Relaxed crystal structures

AgCdGaTe3 (Cm), relaxed in r2SCAN+rVV10:
{"group": "Cm", "cell": {"a": 14.825, "b": 4.427, "c": 6.43, "beta": 115.76}, "sites": [["Ag", "2a", 0, 0, 0], ["Cd", "2a", 0.3273, 0, 0.3238], ["Ga", "2a", 0.6592, 0, 0.6402], ["Te", "2a", 0.1593, 0, 0.8831], ["Te", "2a", 0.5006, 0, 0.2534], ["Te", "2a", 0.8247, 0, 0.59]]}

AgCdGaTe3 (Cc), relaxed in r2SCAN+rVV10:
{"group": "Cc", "cell": {"a": 7.67, "b": 13.576, "c": 7.651, "beta": 107.81}, "sites": [["Ga", "4a", 0, 0.0796, 0], ["Ag", "4a", -0.018, 0.413, -0.0159], ["Cd", "4a", -0.0201, 0.7531, -0.0132], ["Te", "4a", 0.3532, 0.0811, 0.1064], ["Te", "4a", 0.3639, 0.4261, 0.1318], ["Te", "4a", 0.366, 0.7395, 0.102]]}

Cu2Ga2TeSe3 (C2), relaxed in r2SCAN+rVV10:
{"group": "C2", "cell": {"a": 12.588, "b": 5.68, "c": 5.697, "beta": 116.38}, "sites": [["Cu", "4c", 0.1318, 0, 0.8691], ["Ga", "4c", 0.1281, 0.5239, 0.3881], ["Te", "2a", 0, 0.2506, 0], ["Se", "2b", 0, 0.7716, 0.5], ["Se", "4c", 0.2498, 0.2646, 0.7518]]}
